Relaxed structures from a DFT study of the reaction CH2* → CH* + H* (decomposition of an adsorbed fragment; the group's H moves to a surface Si atom that is bonded to its site) bridging neighbouring atoms of two dimers in one row (Si and Si) on otherwise clean Si(001)-2×1

They can include metastable forms and reference structures, such as a clean host or a free molecule. Learned potentials proposed many of the starting structures, and made any amorphous part.

A slab (CH34Si112), relaxed in r2SCAN+rVV10 with the first 64 atoms held:
147
Lattice="15.3748 0 0 0 15.3748 0 0 0 25" pbc="T T F"
H 1.922 0.789 6
H 5.766 0.789 6
H 9.609 0.789 6
H 13.453 0.789 6
H 1.922 3.055 6
H 5.766 3.055 6
H 9.609 3.055 6
H 13.453 3.055 6
H 1.922 4.633 6
H 5.766 4.633 6
H 9.609 4.633 6
H 13.453 4.633 6
H 1.922 6.899 6
H 5.766 6.899 6
H 9.609 6.899 6
H 13.453 6.899 6
H 1.922 8.476 6
H 5.766 8.476 6
H 9.609 8.476 6
H 13.453 8.476 6
H 1.922 10.742 6
H 5.766 10.742 6
H 9.609 10.742 6
H 13.453 10.742 6
H 1.922 12.32 6
H 5.766 12.32 6
H 9.609 12.32 6
H 13.453 12.32 6
H 1.922 14.586 6
H 5.766 14.586 6
H 9.609 14.586 6
H 13.453 14.586 6
Si 1.922 1.922 6.968
Si 5.766 1.922 6.968
Si 9.609 1.922 6.968
Si 13.453 1.922 6.968
Si 1.922 5.766 6.968
Si 5.766 5.766 6.968
Si 9.609 5.766 6.968
Si 13.453 5.766 6.968
Si 1.922 9.609 6.968
Si 5.766 9.609 6.968
Si 9.609 9.609 6.968
Si 13.453 9.609 6.968
Si 1.922 13.453 6.968
Si 5.766 13.453 6.968
Si 9.609 13.453 6.968
Si 13.453 13.453 6.968
Si 0 1.922 8.327
Si 3.844 1.922 8.327
Si 7.687 1.922 8.327
Si 11.531 1.922 8.327
Si 0 5.766 8.327
Si 3.844 5.766 8.327
Si 7.687 5.766 8.327
Si 11.531 5.766 8.327
Si 0 9.609 8.327
Si 3.844 9.609 8.327
Si 7.687 9.609 8.327
Si 11.531 9.609 8.327
Si 0 13.453 8.327
Si 3.844 13.453 8.327
Si 7.687 13.453 8.327
Si 11.531 13.453 8.327
Si 15.346 0 9.687
Si 7.625 3.849 9.701
Si 15.3 3.847 9.686
Si 3.871 3.851 9.705
Si 11.51 3.854 9.715
Si 3.896 7.674 9.66
Si 7.677 7.682 9.681
Si 11.622 7.67 9.659
Si 15.371 7.683 9.678
Si 3.853 11.542 9.667
Si 7.629 11.536 9.67
Si 15.325 11.537 9.673
Si 11.584 11.552 9.655
Si 3.909 15.372 9.69
Si 7.668 15.362 9.704
Si 11.556 15.36 9.714
Si 1.945 0.006 10.937
Si 1.884 3.846 10.94
Si 9.675 7.605 10.899
Si 1.961 7.682 10.938
Si 1.898 11.533 10.938
Si 9.618 11.563 10.874
Si 9.544 3.881 11.021
Si 9.604 15.324 11.028
Si 13.464 0.009 11.149
Si 13.408 3.86 11.15
Si 5.768 7.642 11.098
Si 13.502 7.675 11.123
Si 13.445 11.544 11.124
Si 5.725 11.558 11.103
Si 5.795 -0.001 11.167
Si 5.753 3.873 11.183
Si 9.76 9.599 12.039
Si 1.908 1.924 12.269
Si 9.569 1.913 12.299
Si 1.916 5.766 12.273
Si 1.946 9.608 12.26
Si 1.913 13.457 12.259
Si 9.546 5.808 12.407
Si 5.698 9.595 12.402
Si 9.546 13.345 12.39
Si 13.513 9.612 12.491
Si 5.759 1.931 12.569
Si 13.435 1.935 12.556
Si 5.808 5.803 12.628
Si 13.43 5.782 12.569
Si 5.756 13.436 12.58
Si 13.461 13.456 12.553
Si 7.846 9.557 13.274
Si 11.489 9.491 13.683
Si 3.722 1.824 13.803
Si 11.394 1.889 13.796
Si 0.09 2.034 13.807
Si 7.768 2.052 13.848
Si 0.095 5.664 13.806
Si 3.737 5.882 13.804
Si 3.762 9.499 13.798
Si 0.131 9.711 13.784
Si 0.112 13.345 13.806
Si 3.718 13.569 13.799
Si 11.422 5.961 13.864
Si 11.453 13.554 13.861
Si 7.791 5.929 14.021
Si 7.707 13.256 13.977
Si 0.982 0.008 14.54
Si 2.842 3.857 14.537
Si 0.998 7.683 14.538
Si 2.859 11.528 14.521
Si 10.689 11.475 14.512
Si 10.535 3.938 14.565
Si 8.605 15.355 14.591
Si 8.38 11.082 14.93
Si 8.544 8.125 14.972
Si 10.84 0.037 15.184
Si 8.326 3.919 15.238
Si 3.206 0.008 15.265
Si 0.618 3.849 15.261
Si 3.224 7.692 15.266
Si 10.934 7.823 15.272
Si 0.638 11.52 15.253
C 8.021 9.627 16.203
H 6.936 9.601 16.366
H 8.515 9.659 17.176

A slab (CH36Si112), relaxed in r2SCAN+rVV10 with the first 64 atoms held:
149
Lattice="15.3748 0 0 0 15.3748 0 0 0 25" pbc="T T F"
H 1.922 0.789 6
H 5.766 0.789 6
H 9.609 0.789 6
H 13.453 0.789 6
H 1.922 3.055 6
H 5.766 3.055 6
H 9.609 3.055 6
H 13.453 3.055 6
H 1.922 4.633 6
H 5.766 4.633 6
H 9.609 4.633 6
H 13.453 4.633 6
H 1.922 6.899 6
H 5.766 6.899 6
H 9.609 6.899 6
H 13.453 6.899 6
H 1.922 8.476 6
H 5.766 8.476 6
H 9.609 8.476 6
H 13.453 8.476 6
H 1.922 10.742 6
H 5.766 10.742 6
H 9.609 10.742 6
H 13.453 10.742 6
H 1.922 12.32 6
H 5.766 12.32 6
H 9.609 12.32 6
H 13.453 12.32 6
H 1.922 14.586 6
H 5.766 14.586 6
H 9.609 14.586 6
H 13.453 14.586 6
Si 1.922 1.922 6.968
Si 5.766 1.922 6.968
Si 9.609 1.922 6.968
Si 13.453 1.922 6.968
Si 1.922 5.766 6.968
Si 5.766 5.766 6.968
Si 9.609 5.766 6.968
Si 13.453 5.766 6.968
Si 1.922 9.609 6.968
Si 5.766 9.609 6.968
Si 9.609 9.609 6.968
Si 13.453 9.609 6.968
Si 1.922 13.453 6.968
Si 5.766 13.453 6.968
Si 9.609 13.453 6.968
Si 13.453 13.453 6.968
Si 0 1.922 8.327
Si 3.844 1.922 8.327
Si 7.687 1.922 8.327
Si 11.531 1.922 8.327
Si 0 5.766 8.327
Si 3.844 5.766 8.327
Si 7.687 5.766 8.327
Si 11.531 5.766 8.327
Si 0 9.609 8.327
Si 3.844 9.609 8.327
Si 7.687 9.609 8.327
Si 11.531 9.609 8.327
Si 0 13.453 8.327
Si 3.844 13.453 8.327
Si 7.687 13.453 8.327
Si 11.531 13.453 8.327
Si 3.871 3.849 9.701
Si 15.304 3.844 9.685
Si 7.631 3.851 9.702
Si 11.516 3.856 9.713
Si 3.894 7.675 9.662
Si 7.669 7.682 9.671
Si 11.62 7.669 9.656
Si 15.367 7.683 9.679
Si 3.854 11.542 9.67
Si 7.635 11.534 9.671
Si 15.325 11.537 9.674
Si 11.584 11.552 9.656
Si 3.908 15.37 9.694
Si 7.668 15.369 9.7
Si 11.553 15.362 9.716
Si 15.338 15.373 9.695
Si 1.942 0.002 10.94
Si 1.887 3.842 10.941
Si 9.664 7.635 10.88
Si 1.957 7.683 10.939
Si 1.898 11.535 10.939
Si 9.62 11.587 10.881
Si 9.554 3.887 11.025
Si 9.596 15.337 11.024
Si 13.412 3.842 11.148
Si 5.77 7.65 11.099
Si 13.494 7.677 11.126
Si 13.45 11.549 11.124
Si 5.73 11.56 11.103
Si 5.754 3.862 11.178
Si 5.799 15.363 11.169
Si 13.454 15.367 11.164
Si 9.781 9.611 12.031
Si 1.914 1.922 12.27
Si 9.576 1.925 12.306
Si 1.916 5.764 12.27
Si 1.953 9.609 12.26
Si 1.911 13.456 12.268
Si 9.532 5.838 12.372
Si 5.716 9.602 12.409
Si 9.565 13.388 12.375
Si 13.521 9.614 12.494
Si 5.761 1.922 12.568
Si 13.431 1.923 12.568
Si 5.79 5.794 12.609
Si 13.451 5.769 12.554
Si 5.779 13.428 12.592
Si 13.423 13.441 12.581
Si 7.877 9.585 13.274
Si 11.48 9.619 13.657
Si 3.728 1.818 13.808
Si 11.396 1.83 13.828
Si 0.096 2.025 13.806
Si 7.774 2.011 13.845
Si 0.103 5.655 13.812
Si 11.419 5.844 13.814
Si 3.731 5.878 13.803
Si 3.77 9.503 13.796
Si 0.138 9.714 13.786
Si 0.096 13.338 13.807
Si 3.729 13.565 13.798
Si 11.381 13.456 13.856
Si 7.771 5.887 13.997
Si 7.744 13.23 13.982
Si 2.85 3.85 14.545
Si 1.002 7.683 14.533
Si 2.865 11.53 14.525
Si 0.982 15.369 14.539
Si 10.489 3.852 14.581
Si 8.645 15.325 14.6
Si 10.796 7.802 14.964
Si 8.413 8.092 14.961
Si 8.458 11.055 14.962
Si 10.832 11.443 14.968
Si 8.285 3.89 15.228
Si 10.864 15.346 15.205
Si 3.206 0 15.264
Si 0.624 3.838 15.265
Si 3.227 7.693 15.261
Si 0.644 11.52 15.256
C 7.955 9.589 16.201
H 11.355 7.871 16.347
H 6.865 9.597 16.329
H 11.36 11.328 16.361
H 8.414 9.583 17.192

A slab (CH34Si112), relaxed in r2SCAN+rVV10 with the first 64 atoms held:
147
Lattice="15.3748 0 0 0 15.3748 0 0 0 25" pbc="T T F"
H 1.922 0.789 6
H 5.766 0.789 6
H 9.609 0.789 6
H 13.453 0.789 6
H 1.922 3.055 6
H 5.766 3.055 6
H 9.609 3.055 6
H 13.453 3.055 6
H 1.922 4.633 6
H 5.766 4.633 6
H 9.609 4.633 6
H 13.453 4.633 6
H 1.922 6.899 6
H 5.766 6.899 6
H 9.609 6.899 6
H 13.453 6.899 6
H 1.922 8.476 6
H 5.766 8.476 6
H 9.609 8.476 6
H 13.453 8.476 6
H 1.922 10.742 6
H 5.766 10.742 6
H 9.609 10.742 6
H 13.453 10.742 6
H 1.922 12.32 6
H 5.766 12.32 6
H 9.609 12.32 6
H 13.453 12.32 6
H 1.922 14.586 6
H 5.766 14.586 6
H 9.609 14.586 6
H 13.453 14.586 6
Si 1.922 1.922 6.968
Si 5.766 1.922 6.968
Si 9.609 1.922 6.968
Si 13.453 1.922 6.968
Si 1.922 5.766 6.968
Si 5.766 5.766 6.968
Si 9.609 5.766 6.968
Si 13.453 5.766 6.968
Si 1.922 9.609 6.968
Si 5.766 9.609 6.968
Si 9.609 9.609 6.968
Si 13.453 9.609 6.968
Si 1.922 13.453 6.968
Si 5.766 13.453 6.968
Si 9.609 13.453 6.968
Si 13.453 13.453 6.968
Si 0 1.922 8.327
Si 3.844 1.922 8.327
Si 7.687 1.922 8.327
Si 11.531 1.922 8.327
Si 0 5.766 8.327
Si 3.844 5.766 8.327
Si 7.687 5.766 8.327
Si 11.531 5.766 8.327
Si 0 9.609 8.327
Si 3.844 9.609 8.327
Si 7.687 9.609 8.327
Si 11.531 9.609 8.327
Si 0 13.453 8.327
Si 3.844 13.453 8.327
Si 7.687 13.453 8.327
Si 11.531 13.453 8.327
Si 15.34 -0.001 9.693
Si 3.872 3.849 9.701
Si 15.306 3.844 9.683
Si 7.63 3.851 9.701
Si 11.514 3.856 9.713
Si 3.894 7.674 9.659
Si 7.671 7.681 9.674
Si 11.617 7.669 9.658
Si 15.368 7.683 9.678
Si 3.854 11.543 9.668
Si 7.639 11.534 9.675
Si 15.326 11.537 9.673
Si 11.582 11.551 9.658
Si 3.909 15.37 9.694
Si 7.666 15.369 9.699
Si 11.55 15.361 9.717
Si 1.943 0.002 10.939
Si 1.888 3.842 10.939
Si 9.664 7.629 10.891
Si 1.958 7.683 10.938
Si 1.899 11.535 10.939
Si 9.624 11.583 10.893
Si 9.551 3.886 11.023
Si 9.592 15.335 11.025
Si 13.415 3.842 11.143
Si 5.767 7.646 11.095
Si 13.495 7.679 11.123
Si 5.728 11.564 11.101
Si 13.45 11.55 11.123
Si 5.754 3.862 11.179
Si 5.799 15.364 11.169
Si 13.455 15.37 11.16
Si 9.774 9.605 12.046
Si 1.91 1.922 12.27
Si 9.572 1.923 12.3
Si 1.918 5.763 12.267
Si 1.952 9.609 12.259
Si 1.913 13.456 12.267
Si 9.531 5.834 12.386
Si 5.703 9.602 12.397
Si 9.563 13.385 12.387
Si 13.463 5.769 12.547
Si 13.528 9.616 12.49
Si 5.761 1.923 12.569
Si 13.434 1.926 12.562
Si 5.791 5.794 12.611
Si 5.779 13.43 12.593
Si 13.433 13.445 12.575
Si 7.853 9.585 13.269
Si 11.5 9.629 13.668
Si 3.725 1.817 13.806
Si 11.396 1.842 13.812
Si 0.094 2.027 13.807
Si 7.774 2.017 13.846
Si 0.108 5.655 13.811
Si 11.442 5.835 13.816
Si 3.731 5.877 13.802
Si 3.768 9.502 13.794
Si 0.141 9.717 13.787
Si 0.101 13.339 13.806
Si 3.729 13.567 13.798
Si 11.4 13.479 13.853
Si 7.768 5.888 14.005
Si 7.742 13.23 13.988
Si 2.846 3.848 14.543
Si 1.003 7.685 14.534
Si 2.866 11.531 14.524
Si 0.979 15.371 14.541
Si 10.495 3.859 14.58
Si 8.64 15.329 14.596
Si 10.773 7.794 14.899
Si 10.811 11.465 14.913
Si 8.401 8.096 14.957
Si 8.454 11.054 14.953
Si 8.289 3.893 15.239
Si 10.863 15.364 15.189
Si 3.204 0.001 15.264
Si 0.621 3.839 15.269
Si 3.227 7.692 15.259
Si 0.647 11.522 15.259
C 7.976 9.593 16.204
H 6.889 9.602 16.358
H 8.461 9.587 17.182

A slab (CH36Si112), relaxed in r2SCAN+rVV10 with the first 64 atoms held:
149
Lattice="15.3748 0 0 0 15.3748 0 0 0 25" pbc="T T F"
H 1.922 0.789 6
H 5.766 0.789 6
H 9.609 0.789 6
H 13.453 0.789 6
H 1.922 3.055 6
H 5.766 3.055 6
H 9.609 3.055 6
H 13.453 3.055 6
H 1.922 4.633 6
H 5.766 4.633 6
H 9.609 4.633 6
H 13.453 4.633 6
H 1.922 6.899 6
H 5.766 6.899 6
H 9.609 6.899 6
H 13.453 6.899 6
H 1.922 8.476 6
H 5.766 8.476 6
H 9.609 8.476 6
H 13.453 8.476 6
H 1.922 10.742 6
H 5.766 10.742 6
H 9.609 10.742 6
H 13.453 10.742 6
H 1.922 12.32 6
H 5.766 12.32 6
H 9.609 12.32 6
H 13.453 12.32 6
H 1.922 14.586 6
H 5.766 14.586 6
H 9.609 14.586 6
H 13.453 14.586 6
Si 1.922 1.922 6.968
Si 5.766 1.922 6.968
Si 9.609 1.922 6.968
Si 13.453 1.922 6.968
Si 1.922 5.766 6.968
Si 5.766 5.766 6.968
Si 9.609 5.766 6.968
Si 13.453 5.766 6.968
Si 1.922 9.609 6.968
Si 5.766 9.609 6.968
Si 9.609 9.609 6.968
Si 13.453 9.609 6.968
Si 1.922 13.453 6.968
Si 5.766 13.453 6.968
Si 9.609 13.453 6.968
Si 13.453 13.453 6.968
Si 0 1.922 8.327
Si 3.844 1.922 8.327
Si 7.687 1.922 8.327
Si 11.531 1.922 8.327
Si 0 5.766 8.327
Si 3.844 5.766 8.327
Si 7.687 5.766 8.327
Si 11.531 5.766 8.327
Si 0 9.609 8.327
Si 3.844 9.609 8.327
Si 7.687 9.609 8.327
Si 11.531 9.609 8.327
Si 0 13.453 8.327
Si 3.844 13.453 8.327
Si 7.687 13.453 8.327
Si 11.531 13.453 8.327
Si 3.871 3.849 9.701
Si 15.303 3.844 9.685
Si 7.631 3.851 9.702
Si 11.516 3.855 9.713
Si 3.894 7.675 9.662
Si 7.669 7.682 9.671
Si 11.62 7.669 9.656
Si 15.368 7.683 9.679
Si 3.854 11.542 9.669
Si 7.635 11.534 9.671
Si 15.325 11.537 9.673
Si 11.584 11.552 9.656
Si 3.908 15.37 9.694
Si 7.668 15.369 9.7
Si 11.553 15.362 9.716
Si 15.338 15.373 9.695
Si 1.942 0.002 10.94
Si 1.887 3.842 10.94
Si 9.664 7.636 10.88
Si 1.957 7.682 10.939
Si 1.898 11.535 10.939
Si 9.62 11.587 10.881
Si 9.554 3.887 11.025
Si 9.596 15.337 11.024
Si 13.412 3.842 11.148
Si 5.77 7.649 11.099
Si 13.494 7.678 11.125
Si 13.45 11.549 11.124
Si 5.73 11.56 11.103
Si 5.754 3.861 11.178
Si 5.799 15.363 11.169
Si 13.454 15.367 11.164
Si 9.781 9.611 12.031
Si 1.913 1.922 12.27
Si 9.575 1.924 12.307
Si 1.916 5.763 12.269
Si 1.953 9.609 12.26
Si 1.912 13.455 12.267
Si 9.532 5.838 12.372
Si 5.716 9.602 12.409
Si 9.565 13.388 12.375
Si 13.521 9.615 12.493
Si 5.761 1.922 12.568
Si 13.43 1.923 12.567
Si 5.79 5.794 12.61
Si 13.451 5.77 12.553
Si 5.779 13.428 12.592
Si 13.422 13.441 12.581
Si 7.877 9.586 13.274
Si 11.48 9.619 13.657
Si 3.726 1.818 13.808
Si 11.396 1.829 13.827
Si 0.095 2.025 13.805
Si 7.774 2.011 13.847
Si 0.103 5.654 13.81
Si 11.421 5.845 13.813
Si 3.731 5.877 13.803
Si 3.77 9.503 13.796
Si 0.138 9.715 13.785
Si 0.097 13.338 13.806
Si 3.729 13.565 13.798
Si 11.381 13.457 13.856
Si 7.772 5.888 13.997
Si 7.744 13.23 13.982
Si 2.849 3.849 14.547
Si 1.002 7.683 14.532
Si 2.865 11.53 14.526
Si 0.982 15.369 14.538
Si 10.492 3.852 14.579
Si 8.644 15.325 14.603
Si 10.796 7.802 14.963
Si 8.413 8.093 14.961
Si 8.458 11.055 14.962
Si 10.832 11.444 14.968
Si 8.288 3.891 15.228
Si 10.864 15.346 15.206
Si 3.206 0 15.263
Si 0.622 3.838 15.265
Si 3.226 7.692 15.26
Si 0.644 11.521 15.256
C 7.954 9.589 16.201
H 11.355 7.87 16.347
H 6.865 9.596 16.329
H 11.36 11.328 16.36
H 8.414 9.584 17.192

A slab (CH34Si112), relaxed in r2SCAN+rVV10 with the first 64 atoms held:
147
Lattice="15.3748 0 0 0 15.3748 0 0 0 25" pbc="T T F"
H 1.922 0.789 6
H 5.766 0.789 6
H 9.609 0.789 6
H 13.453 0.789 6
H 1.922 3.055 6
H 5.766 3.055 6
H 9.609 3.055 6
H 13.453 3.055 6
H 1.922 4.633 6
H 5.766 4.633 6
H 9.609 4.633 6
H 13.453 4.633 6
H 1.922 6.899 6
H 5.766 6.899 6
H 9.609 6.899 6
H 13.453 6.899 6
H 1.922 8.476 6
H 5.766 8.476 6
H 9.609 8.476 6
H 13.453 8.476 6
H 1.922 10.742 6
H 5.766 10.742 6
H 9.609 10.742 6
H 13.453 10.742 6
H 1.922 12.32 6
H 5.766 12.32 6
H 9.609 12.32 6
H 13.453 12.32 6
H 1.922 14.586 6
H 5.766 14.586 6
H 9.609 14.586 6
H 13.453 14.586 6
Si 1.922 1.922 6.968
Si 5.766 1.922 6.968
Si 9.609 1.922 6.968
Si 13.453 1.922 6.968
Si 1.922 5.766 6.968
Si 5.766 5.766 6.968
Si 9.609 5.766 6.968
Si 13.453 5.766 6.968
Si 1.922 9.609 6.968
Si 5.766 9.609 6.968
Si 9.609 9.609 6.968
Si 13.453 9.609 6.968
Si 1.922 13.453 6.968
Si 5.766 13.453 6.968
Si 9.609 13.453 6.968
Si 13.453 13.453 6.968
Si 0 1.922 8.327
Si 3.844 1.922 8.327
Si 7.687 1.922 8.327
Si 11.531 1.922 8.327
Si 0 5.766 8.327
Si 3.844 5.766 8.327
Si 7.687 5.766 8.327
Si 11.531 5.766 8.327
Si 0 9.609 8.327
Si 3.844 9.609 8.327
Si 7.687 9.609 8.327
Si 11.531 9.609 8.327
Si 0 13.453 8.327
Si 3.844 13.453 8.327
Si 7.687 13.453 8.327
Si 11.531 13.453 8.327
Si 15.349 -0.001 9.692
Si 3.873 3.847 9.698
Si 7.636 3.85 9.698
Si 15.313 3.842 9.678
Si 11.527 3.853 9.703
Si 3.876 7.674 9.654
Si 7.67 7.688 9.675
Si 11.587 7.683 9.677
Si 15.349 7.686 9.68
Si 3.851 11.539 9.669
Si 7.648 11.529 9.68
Si 11.573 11.54 9.669
Si 15.323 11.535 9.672
Si 3.916 15.37 9.692
Si 7.678 15.372 9.696
Si 11.569 15.367 9.706
Si 1.953 0 10.938
Si 1.892 3.84 10.94
Si 1.941 7.681 10.935
Si 9.635 7.713 10.94
Si 1.895 11.536 10.941
Si 9.619 11.571 10.927
Si 9.567 3.891 11.006
Si 9.617 15.363 11.002
Si 13.426 3.834 11.132
Si 5.755 7.64 11.076
Si 13.475 7.689 11.134
Si 13.451 11.546 11.124
Si 5.732 11.552 11.095
Si 5.757 3.845 11.169
Si 5.81 15.355 11.163
Si 13.468 15.366 11.156
Si 9.765 9.659 12.218
Si 1.922 1.92 12.269
Si 9.592 1.938 12.298
Si 1.917 5.763 12.263
Si 9.557 5.843 12.334
Si 1.93 9.605 12.256
Si 9.635 13.427 12.339
Si 1.928 13.456 12.271
Si 5.651 9.583 12.391
Si 13.469 5.757 12.528
Si 13.492 9.624 12.516
Si 5.774 1.91 12.568
Si 13.446 1.923 12.556
Si 5.771 5.785 12.58
Si 5.79 13.413 12.579
Si 13.437 13.443 12.568
Si 7.756 9.484 13.368
Si 3.738 1.808 13.807
Si 11.416 1.826 13.817
Si 0.104 2.021 13.803
Si 7.794 1.99 13.836
Si 0.107 5.65 13.804
Si 11.446 5.817 13.772
Si 3.727 5.872 13.798
Si 3.734 9.489 13.799
Si 0.122 9.716 13.79
Si 11.501 9.721 13.782
Si 0.105 13.338 13.799
Si 3.748 13.559 13.802
Si 7.775 5.817 13.915
Si 7.806 13.22 13.894
Si 11.422 13.393 13.85
Si 2.855 3.838 14.538
Si 0.991 7.683 14.53
Si 2.863 11.531 14.526
Si 0.99 15.364 14.538
Si 10.501 3.839 14.56
Si 8.695 15.301 14.575
Si 8.557 7.889 14.908
Si 8.826 11.232 14.893
Si 10.922 7.773 14.957
Si 8.296 3.871 15.229
Si 10.909 15.321 15.156
Si 0.63 3.835 15.26
Si 3.217 7.679 15.267
C 7.905 9.653 15.302
Si 0.645 11.524 15.254
Si 11.115 11.511 15.273
Si 3.217 15.369 15.265
H 6.906 9.74 15.733
H 11.402 7.758 16.369

A slab (CH34Si112), relaxed in r2SCAN+rVV10 with the first 64 atoms held:
147
Lattice="15.3748 0 0 0 15.3748 0 0 0 25" pbc="T T F"
H 1.922 0.789 6
H 5.766 0.789 6
H 9.609 0.789 6
H 13.453 0.789 6
H 1.922 3.055 6
H 5.766 3.055 6
H 9.609 3.055 6
H 13.453 3.055 6
H 1.922 4.633 6
H 5.766 4.633 6
H 9.609 4.633 6
H 13.453 4.633 6
H 1.922 6.899 6
H 5.766 6.899 6
H 9.609 6.899 6
H 13.453 6.899 6
H 1.922 8.476 6
H 5.766 8.476 6
H 9.609 8.476 6
H 13.453 8.476 6
H 1.922 10.742 6
H 5.766 10.742 6
H 9.609 10.742 6
H 13.453 10.742 6
H 1.922 12.32 6
H 5.766 12.32 6
H 9.609 12.32 6
H 13.453 12.32 6
H 1.922 14.586 6
H 5.766 14.586 6
H 9.609 14.586 6
H 13.453 14.586 6
Si 1.922 1.922 6.968
Si 5.766 1.922 6.968
Si 9.609 1.922 6.968
Si 13.453 1.922 6.968
Si 1.922 5.766 6.968
Si 5.766 5.766 6.968
Si 9.609 5.766 6.968
Si 13.453 5.766 6.968
Si 1.922 9.609 6.968
Si 5.766 9.609 6.968
Si 9.609 9.609 6.968
Si 13.453 9.609 6.968
Si 1.922 13.453 6.968
Si 5.766 13.453 6.968
Si 9.609 13.453 6.968
Si 13.453 13.453 6.968
Si 0 1.922 8.327
Si 3.844 1.922 8.327
Si 7.687 1.922 8.327
Si 11.531 1.922 8.327
Si 0 5.766 8.327
Si 3.844 5.766 8.327
Si 7.687 5.766 8.327
Si 11.531 5.766 8.327
Si 0 9.609 8.327
Si 3.844 9.609 8.327
Si 7.687 9.609 8.327
Si 11.531 9.609 8.327
Si 0 13.453 8.327
Si 3.844 13.453 8.327
Si 7.687 13.453 8.327
Si 11.531 13.453 8.327
Si 3.886 3.849 9.708
Si 7.644 3.847 9.696
Si 15.314 3.845 9.681
Si 11.525 3.853 9.703
Si 3.879 7.682 9.665
Si 7.683 7.685 9.677
Si 11.581 7.679 9.668
Si 15.345 7.687 9.688
Si 3.877 11.542 9.659
Si 7.667 11.532 9.684
Si 11.568 11.536 9.662
Si 15.327 11.532 9.669
Si 3.908 15.365 9.701
Si 7.662 15.372 9.686
Si 11.533 15.369 9.702
Si 15.341 15.372 9.693
Si 1.895 3.847 10.941
Si 9.647 7.678 10.945
Si 1.915 11.536 10.913
Si 9.636 11.532 10.944
Si 1.936 -0.001 10.958
Si 9.572 3.879 11.007
Si 1.934 7.689 10.955
Si 9.582 15.34 11.008
Si 13.44 0.008 11.127
Si 13.427 3.854 11.133
Si 5.769 7.65 11.079
Si 13.462 7.672 11.125
Si 13.449 11.527 11.109
Si 5.749 11.567 11.097
Si 5.776 3.856 11.182
Si 5.805 15.366 11.165
Si 9.782 9.605 12.222
Si 1.926 1.93 12.285
Si 9.545 1.922 12.288
Si 1.926 5.763 12.287
Si 9.58 5.813 12.348
Si 1.985 9.641 12.262
Si 1.985 13.425 12.272
Si 9.581 13.401 12.341
Si 5.69 9.598 12.384
Si 13.444 1.93 12.533
Si 13.393 9.604 12.499
Si 13.38 13.449 12.505
Si 5.812 1.917 12.579
Si 5.82 5.806 12.589
Si 13.428 5.765 12.557
Si 5.829 13.432 12.583
Si 7.779 9.606 13.377
Si 0.045 9.573 13.722
Si 0.035 13.47 13.733
Si 3.765 1.823 13.797
Si 11.415 1.928 13.772
Si 0.09 2.041 13.805
Si 0.088 5.646 13.809
Si 3.767 5.871 13.797
Si 11.427 5.922 13.839
Si 3.776 9.533 13.786
Si 11.45 9.61 13.839
Si 11.417 13.29 13.838
Si 3.783 13.524 13.788
Si 7.817 1.925 13.873
Si 7.818 5.898 13.933
Si 7.824 13.327 13.926
Si 1.058 0.045 14.518
Si 2.883 3.847 14.542
Si 1.073 7.632 14.524
Si 0.946 11.52 14.548
Si 10.49 3.921 14.559
Si 10.501 15.304 14.551
Si 8.748 7.94 14.908
Si 8.75 11.274 14.9
Si 3.293 11.53 14.944
Si 0.651 3.844 15.249
Si 8.288 3.89 15.174
Si 3.281 7.702 15.234
Si 8.301 15.331 15.164
Si 3.261 15.36 15.221
Si 11.065 7.765 15.276
C 7.946 9.608 15.312
Si 11.07 11.451 15.286
H 6.945 9.608 15.75
H 3.575 11.513 16.408
